Relaxed structures: Pm-3m YPt3(110) on I41md NbP(101)

5 cells of YPt3(110) on 6 of NbP(101), with [1-1-2] along [010]; the film is strained by +0.6% and −0.1% in the plane and +0.0% along its normal. The learned potential PET-MAD placed the film on the substrate, for up to three pairs of terminations. DFT then relaxed up to 6 Å on each side of the interface, with the rest of the substrate held and the rest of the film rigid, and the same atoms of each slab alone.

The strained slab of Pm-3m YPt3(110) alone (60 Pt and 20 Y atoms), relaxed in r2SCAN+rVV10:
80
Lattice="-10.0029 0 0 -3.3343 -11.8763 0 0 0 23.04" pbc="T T F"
Pt -4.82 -9.735 6.557
Pt -9.754 -9.634 6.556
Pt -8.155 -7.359 6.557
Pt -3.085 -7.259 6.556
Pt -1.486 -4.984 6.557
Pt -6.419 -4.884 6.556
Pt -4.82 -2.609 6.557
Pt -9.754 -2.509 6.556
Pt -8.155 -0.234 6.557
Pt -3.085 -0.133 6.556
Y -12.289 -9.685 7.746
Y -5.62 -7.31 7.746
Y -8.955 -4.934 7.746
Y -2.286 -2.559 7.746
Y -5.62 -0.184 7.746
Pt -7.288 -9.685 7.886
Pt -10.622 -7.31 7.886
Pt -3.953 -4.935 7.886
Pt -7.287 -2.559 7.886
Pt -0.619 -0.184 7.886
Pt -9.793 -9.688 9.297
Pt -4.783 -9.683 9.298
Pt -8.117 -7.308 9.298
Pt -3.124 -7.313 9.297
Pt -6.459 -4.937 9.297
Pt -1.448 -4.933 9.298
Pt -9.793 -2.562 9.297
Pt -4.783 -2.557 9.298
Pt -8.117 -0.182 9.298
Pt -3.124 -0.187 9.297
Pt -12.29 -9.687 10.675
Y -7.289 -9.687 10.734
Y -10.623 -7.311 10.734
Pt -5.622 -7.312 10.675
Pt -8.956 -4.937 10.675
Y -3.955 -4.936 10.734
Y -7.289 -2.561 10.734
Pt -2.288 -2.561 10.675
Pt -5.622 -0.186 10.675
Y -0.62 -0.186 10.734
Pt -9.783 -9.679 12.135
Pt -4.796 -9.695 12.137
Pt -8.13 -7.32 12.137
Pt -3.115 -7.303 12.135
Pt -6.449 -4.928 12.135
Pt -1.462 -4.945 12.137
Pt -9.783 -2.553 12.135
Pt -4.796 -2.57 12.137
Pt -8.13 -0.195 12.137
Pt -3.115 -0.178 12.135
Y -12.29 -9.686 13.548
Y -5.622 -7.311 13.548
Y -8.956 -4.936 13.548
Y -2.288 -2.56 13.548
Y -5.622 -0.185 13.548
Pt -7.288 -9.685 13.654
Pt -10.622 -7.31 13.654
Pt -3.954 -4.935 13.654
Pt -7.288 -2.559 13.654
Pt -0.619 -0.184 13.654
Pt -9.776 -9.667 15.136
Pt -4.802 -9.704 15.137
Pt -8.136 -7.329 15.137
Pt -3.107 -7.292 15.136
Pt -1.468 -4.954 15.137
Pt -6.442 -4.917 15.136
Pt -4.802 -2.578 15.137
Pt -9.776 -2.541 15.136
Pt -8.136 -0.203 15.137
Pt -3.107 -0.166 15.136
Pt -12.29 -9.688 16.274
Pt -5.622 -7.312 16.274
Pt -8.956 -4.937 16.274
Pt -2.287 -2.562 16.274
Pt -5.622 -0.186 16.274
Y -7.292 -9.684 16.485
Y -10.626 -7.309 16.485
Y -3.958 -4.933 16.485
Y -7.292 -2.558 16.485
Y -0.623 -0.183 16.485

The interface (48 Nb, 48 P, 60 Pt and 20 Y atoms), relaxed in r2SCAN+rVV10:
176
Lattice="-10.0029 0 0 -3.3343 -11.8763 0 0 0 38.4" pbc="T T F"
P -11.682 -10.108 7.17
P -8.348 -10.108 7.17
P -5.013 -10.108 7.17
P -10.015 -4.17 7.17
P -6.68 -4.17 7.17
P -3.346 -4.17 7.17
Nb -10 -6.245 8.375
Nb -6.665 -6.245 8.375
Nb -3.331 -6.245 8.375
Nb -8.333 -0.307 8.375
Nb -4.998 -0.307 8.375
Nb -1.664 -0.307 8.375
Nb -10.003 -9.576 9.02
Nb -6.669 -9.576 9.02
Nb -3.334 -9.576 9.02
Nb -8.336 -3.638 9.02
Nb -5.002 -3.638 9.02
Nb -1.667 -3.638 9.02
P -11.669 -7.706 9.523
P -8.334 -7.706 9.523
P -5 -7.706 9.523
P -10.002 -1.768 9.523
P -6.667 -1.768 9.523
P -3.333 -1.768 9.523
P -11.671 -10.895 10.407
P -8.337 -10.895 10.407
P -5.003 -10.895 10.407
P -10.004 -4.957 10.407
P -6.67 -4.957 10.407
P -3.335 -4.957 10.407
Nb -10.002 -7.276 11.437
Nb -6.667 -7.276 11.437
Nb -3.333 -7.276 11.437
Nb -8.335 -1.338 11.437
Nb -5 -1.338 11.437
Nb -1.666 -1.338 11.437
Nb -10.001 -10.465 12.249
Nb -6.667 -10.465 12.249
Nb -3.332 -10.465 12.249
Nb -8.334 -4.527 12.249
Nb -5 -4.527 12.249
Nb -1.665 -4.527 12.249
P -11.67 -8.643 12.773
P -8.336 -8.643 12.773
P -5.002 -8.643 12.773
P -10.003 -2.705 12.773
P -6.669 -2.705 12.773
P -3.334 -2.705 12.773
P -11.67 -11.846 13.573
P -8.336 -11.846 13.573
P -5.002 -11.846 13.573
P -10.003 -5.908 13.573
P -6.669 -5.908 13.573
P -3.334 -5.908 13.573
Nb -10.006 -8.209 14.64
Nb -6.66 -8.197 14.648
Nb -3.328 -8.202 14.639
Nb -8.333 -2.26 14.648
Nb -1.673 -2.265 14.643
Nb -5.007 -2.263 14.653
Nb -3.315 -11.399 15.448
Nb -8.332 -5.468 15.439
Nb -5.011 -5.458 15.444
Nb -1.694 -5.468 15.427
Nb -10.007 -11.402 15.456
Nb -6.652 -11.402 15.45
P -10.018 -3.646 15.921
P -11.663 -9.556 16.007
P -8.339 -9.566 15.972
P -4.97 -9.578 15.95
P -6.668 -3.629 15.994
P -3.359 -3.629 15.991
P -10.036 -6.822 16.721
P -6.651 -6.827 16.799
P -3.378 -6.847 16.78
P -8.332 -0.911 16.8
P -5.005 -0.9 16.785
P -1.625 -0.901 16.783
Nb -6.621 -9.147 17.76
Nb -8.399 -3.229 17.787
Nb -1.657 -3.204 17.794
Nb -9.963 -9.057 17.89
Nb -3.348 -9.115 17.862
Nb -5.015 -3.185 17.882
Nb -8.424 -6.374 18.54
Nb -11.681 -6.306 18.507
Nb -3.32 -0.473 18.558
Nb -9.965 -0.409 18.613
Nb -6.67 -0.392 18.638
Nb -4.982 -6.415 18.67
P -8.267 -10.566 19.036
P -11.643 -10.457 19.089
P -4.996 -10.518 19.13
P -6.753 -4.674 19.131
P -3.345 -4.595 19.154
P -10.042 -4.535 19.158
Pt -7.857 -8.552 20.109
Pt -7.136 -2.607 20.095
Pt -2.709 -2.53 20.271
Pt -10.098 -7.143 20.435
Pt -5.272 -8.521 20.514
Pt -4.999 -1.083 20.689
Pt -3.197 -10.317 20.817
Pt -6.992 -6.187 20.975
Pt -1.366 -4.843 21.18
Pt -7.947 -0.336 21.209
Y -2.836 -7.38 21.439
Y -5.112 -4.048 21.408
Y -9.69 -2.563 21.357
Y -9.8 -9.835 21.48
Y -5.897 -11.669 21.586
Pt -7.026 -9.338 22.699
Pt -8.347 -4.721 22.808
Pt -5.216 -6.995 22.889
Pt -1.94 -2.391 22.932
Pt -6.887 -2.327 22.855
Pt -8.486 -11.81 23.023
Pt -10.307 -7.23 23.009
Pt -0.182 -0.102 22.995
Pt -11.982 -9.567 23.078
Pt -3.312 -4.868 23.078
Pt -9.349 -9.474 24.346
Y -4.484 -9.467 24.28
Y -7.7 -7.068 24.302
Y -10.905 -4.766 24.336
Pt -5.977 -4.67 24.272
Pt -9.356 -2.41 24.318
Pt -6.023 -11.85 24.378
Pt -2.739 -7.188 24.377
Y -4.359 -2.337 24.386
Y -7.676 -0.026 24.398
Pt -8.517 -11.851 25.8
Pt -3.515 -11.851 25.8
Pt -11.851 -9.476 25.8
Pt -6.85 -9.476 25.8
Pt -10.184 -7.101 25.8
Pt -5.183 -7.101 25.8
Pt -8.517 -4.726 25.8
Pt -3.515 -4.726 25.8
Pt -6.85 -2.35 25.8
Pt -1.848 -2.35 25.8
Y -6.021 -11.859 27.202
Y -9.355 -9.484 27.202
Y -2.686 -7.109 27.202
Y -6.021 -4.733 27.202
Y -9.355 -2.358 27.202
Pt -4.367 -9.502 27.296
Pt -7.701 -7.127 27.296
Pt -11.035 -4.751 27.296
Pt -4.367 -2.376 27.296
Pt -7.701 -0.001 27.296
Pt -8.533 -11.874 28.644
Pt -11.867 -9.499 28.644
Pt -5.199 -7.124 28.644
Pt -8.533 -4.749 28.644
Pt -1.864 -2.373 28.644
Pt -3.493 -11.819 28.713
Pt -6.827 -9.444 28.713
Pt -10.161 -7.068 28.713
Pt -3.493 -4.693 28.713
Pt -6.827 -2.318 28.713
Pt -5.935 -11.738 30.013
Pt -9.269 -9.362 30.013
Pt -2.601 -6.987 30.013
Pt -5.935 -4.612 30.013
Pt -9.269 -2.237 30.013
Y -10.988 -11.799 30.281
Y -4.32 -9.424 30.281
Y -7.654 -7.048 30.281
Y -10.988 -4.673 30.281
Y -4.32 -2.298 30.281
Pt -8.25 -11.47 31.27
Pt -11.585 -9.095 31.27
Pt -4.916 -6.719 31.27
Pt -8.25 -4.344 31.27
Pt -1.582 -1.969 31.27

The strained slab of Pm-3m YPt3(110) alone (60 Pt and 20 Y atoms), relaxed in r2SCAN+rVV10:
80
Lattice="-10.0029 0 0 -3.3343 -11.8763 0 0 0 24" pbc="T T F"
Pt -3.276 -11.446 6.547
Pt -6.61 -9.071 6.547
Pt -9.945 -6.696 6.547
Pt -3.276 -4.32 6.547
Pt -6.611 -1.945 6.547
Y -5.996 -11.758 7.535
Y -9.33 -9.383 7.535
Y -2.662 -7.008 7.535
Y -5.996 -4.632 7.535
Y -9.33 -2.257 7.535
Pt -10.943 -11.691 7.802
Pt -4.274 -9.316 7.802
Pt -7.608 -6.941 7.802
Pt -10.943 -4.566 7.802
Pt -4.274 -2.191 7.802
Pt -8.489 -11.76 9.096
Pt -11.823 -9.385 9.096
Pt -5.155 -7.01 9.096
Pt -8.489 -4.634 9.096
Pt -1.82 -2.259 9.096
Pt -3.519 -11.802 9.152
Pt -6.854 -9.426 9.152
Pt -10.188 -7.051 9.152
Pt -3.519 -4.676 9.152
Pt -6.854 -2.3 9.152
Pt -6.032 -11.823 10.492
Pt -9.366 -9.448 10.492
Pt -2.698 -7.072 10.492
Pt -6.032 -4.697 10.492
Pt -9.366 -2.322 10.492
Y -11.016 -11.799 10.609
Y -4.347 -9.424 10.609
Y -7.681 -7.049 10.609
Y -11.016 -4.674 10.609
Y -4.347 -2.298 10.609
Pt -8.511 -11.796 12
Pt -3.51 -11.796 12
Pt -11.846 -9.42 12
Pt -6.844 -9.42 12
Pt -10.179 -7.045 12
Pt -5.177 -7.045 12
Pt -8.511 -4.67 12
Pt -3.51 -4.67 12
Pt -6.844 -2.295 12
Pt -1.843 -2.295 12
Y -6.015 -11.803 13.402
Y -9.35 -9.428 13.402
Y -2.681 -7.053 13.402
Y -6.015 -4.678 13.402
Y -9.35 -2.302 13.402
Pt -11.03 -11.821 13.495
Pt -4.362 -9.446 13.495
Pt -7.696 -7.071 13.495
Pt -11.03 -4.696 13.495
Pt -4.362 -2.32 13.495
Pt -8.528 -11.819 14.844
Pt -11.862 -9.443 14.844
Pt -5.193 -7.068 14.844
Pt -8.528 -4.693 14.844
Pt -1.859 -2.318 14.844
Pt -3.487 -11.763 14.914
Pt -6.822 -9.388 14.914
Pt -10.156 -7.013 14.914
Pt -3.487 -4.637 14.914
Pt -6.822 -2.262 14.914
Pt -5.93 -11.682 16.213
Pt -9.264 -9.306 16.213
Pt -2.595 -6.931 16.213
Pt -5.93 -4.556 16.213
Pt -9.264 -2.181 16.213
Y -10.983 -11.743 16.481
Y -4.314 -9.368 16.481
Y -7.649 -6.993 16.481
Y -10.983 -4.617 16.481
Y -4.314 -2.242 16.481
Pt -8.245 -11.414 17.469
Pt -11.579 -9.039 17.469
Pt -4.911 -6.664 17.469
Pt -8.245 -4.288 17.469
Pt -1.576 -1.913 17.469

The interface (48 Nb, 48 P, 60 Pt and 20 Y atoms), relaxed in r2SCAN+rVV10:
176
Lattice="-10.0029 0 0 -3.3343 -11.8763 0 0 0 36" pbc="T T F"
Nb -10.003 -6.092 6.527
Nb -6.669 -6.092 6.527
Nb -3.335 -6.092 6.527
Nb -8.336 -0.154 6.527
Nb -5.002 -0.154 6.527
Nb -1.667 -0.154 6.527
Nb -10 -9.603 7.216
Nb -6.666 -9.603 7.216
Nb -3.331 -9.603 7.216
Nb -8.333 -3.665 7.216
Nb -4.998 -3.665 7.216
Nb -1.664 -3.665 7.216
P -11.669 -7.694 7.482
P -8.335 -7.694 7.482
P -5 -7.694 7.482
P -10.002 -1.756 7.482
P -6.667 -1.756 7.482
P -3.333 -1.756 7.482
P -11.669 -10.839 8.574
P -8.335 -10.839 8.574
P -5.001 -10.839 8.574
P -10.002 -4.901 8.574
P -6.668 -4.901 8.574
P -3.333 -4.901 8.574
Nb -10.002 -7.252 9.477
Nb -6.667 -7.252 9.477
Nb -3.333 -7.252 9.477
Nb -8.335 -1.314 9.477
Nb -5 -1.314 9.477
Nb -1.666 -1.314 9.477
Nb -10.001 -10.429 10.375
Nb -6.667 -10.429 10.375
Nb -3.332 -10.429 10.375
Nb -8.334 -4.49 10.375
Nb -5 -4.49 10.375
Nb -1.665 -4.49 10.375
P -11.67 -8.581 10.851
P -8.336 -8.581 10.851
P -5.002 -8.581 10.851
P -10.003 -2.643 10.851
P -6.669 -2.643 10.851
P -3.335 -2.643 10.851
P -11.67 -11.846 11.662
P -8.336 -11.846 11.662
P -5.002 -11.846 11.662
P -10.003 -5.908 11.662
P -6.669 -5.908 11.662
P -3.334 -5.908 11.662
Nb -10.003 -8.206 12.727
Nb -6.669 -8.206 12.727
Nb -3.334 -8.206 12.727
Nb -8.336 -2.268 12.727
Nb -5.002 -2.268 12.727
Nb -1.667 -2.268 12.727
Nb -10.016 -11.407 13.537
Nb -6.668 -11.408 13.529
Nb -3.323 -11.405 13.536
Nb -8.332 -5.482 13.546
Nb -1.667 -5.487 13.55
Nb -4.998 -5.481 13.55
P -4.992 -9.58 14.038
P -10.01 -3.655 14.043
P -6.662 -3.646 14.041
P -3.327 -3.646 14.044
P -11.648 -9.578 14.078
P -8.364 -9.583 14.065
P -5.01 -0.895 14.83
P -9.984 -6.851 14.893
P -3.346 -6.855 14.887
P -6.667 -6.848 14.888
P -8.355 -0.925 14.852
P -1.634 -0.916 14.851
Nb -6.685 -9.161 15.876
Nb -3.319 -9.14 15.923
Nb -8.319 -3.213 15.921
Nb -4.993 -3.189 15.909
Nb -1.677 -3.216 15.906
Nb -10.021 -9.12 16.044
Nb -3.33 -0.413 16.64
Nb -11.66 -6.382 16.736
Nb -6.717 -0.427 16.681
Nb -4.995 -6.473 16.815
Nb -8.329 -6.428 16.787
Nb -9.952 -0.554 16.77
P -4.954 -10.553 17.158
P -9.981 -4.588 17.166
P -6.656 -4.616 17.18
P -3.367 -4.614 17.192
P -11.703 -10.517 17.319
P -8.355 -10.472 17.269
P -5.015 -1.683 17.864
P -6.436 -8.122 18.092
P -8.064 -2.07 18.085
P -3.769 -8.261 18.202
P -1.752 -1.789 18.174
P -10.175 -7.598 18.286
Pt -1.713 -4.123 18.742
Pt -9.586 -9.706 19.149
Pt -11.604 -11.76 19.28
Pt -5.095 -9.833 19.371
Pt -2.802 -6.642 19.357
Pt -6.497 -4.925 19.416
Pt -3.126 -0.284 19.45
Pt -8.109 -7.386 19.458
Pt -9.9 -2.073 19.509
Pt -4.879 -2.82 19.689
Y -9.127 -4.795 20.577
Pt -7.433 -2.509 20.567
Y -12.39 -9.453 20.681
Pt -10.591 -7.201 20.691
Pt -7.367 -9.726 20.834
Y -5.523 -7.238 20.764
Y -5.705 -0.212 20.756
Pt -4.043 -11.827 20.895
Pt -3.94 -4.872 20.966
Y -2.355 -2.476 21.029
Pt -9.857 -9.614 22.131
Pt -4.84 -9.548 22.236
Pt -8.139 -7.197 22.196
Pt -6.539 -4.864 22.183
Pt -1.447 -4.901 22.243
Pt -9.818 -2.473 22.247
Pt -8.197 -0.04 22.154
Pt -3.098 -7.208 22.256
Pt -3.209 -0.085 22.294
Pt -4.865 -2.486 22.363
Pt -12.32 -9.587 23.612
Pt -5.674 -7.221 23.635
Pt -8.985 -4.846 23.595
Pt -5.709 -0.073 23.644
Y -7.362 -9.578 23.694
Y -10.622 -7.241 23.703
Y -7.356 -2.455 23.671
Y -0.654 -0.073 23.721
Y -4.005 -4.86 23.752
Pt -2.311 -2.467 23.752
Pt -9.826 -9.583 25.12
Pt -4.838 -9.6 25.122
Pt -8.173 -7.224 25.122
Pt -3.157 -7.207 25.12
Pt -6.491 -4.832 25.12
Pt -1.504 -4.849 25.122
Pt -9.826 -2.457 25.12
Pt -4.838 -2.474 25.122
Pt -8.173 -0.099 25.122
Pt -3.157 -0.082 25.12
Y -12.333 -9.59 26.533
Y -5.664 -7.215 26.533
Y -8.998 -4.84 26.533
Y -2.33 -2.464 26.533
Y -5.664 -0.089 26.533
Pt -7.33 -9.589 26.638
Pt -10.665 -7.214 26.638
Pt -3.996 -4.839 26.638
Pt -7.33 -2.463 26.638
Pt -0.662 -0.088 26.638
Pt -9.818 -9.571 28.121
Pt -4.845 -9.608 28.121
Pt -8.179 -7.233 28.121
Pt -3.15 -7.196 28.121
Pt -1.51 -4.858 28.121
Pt -6.484 -4.821 28.121
Pt -4.845 -2.482 28.121
Pt -9.818 -2.445 28.121
Pt -8.179 -0.107 28.121
Pt -3.15 -0.07 28.121
Pt -12.333 -9.591 29.259
Pt -5.664 -7.216 29.259
Pt -8.998 -4.841 29.259
Pt -2.33 -2.466 29.259
Pt -5.664 -0.09 29.259
Y -7.334 -9.588 29.47
Y -10.668 -7.213 29.47
Y -4 -4.837 29.47
Y -7.334 -2.462 29.47
Y -0.666 -0.087 29.47
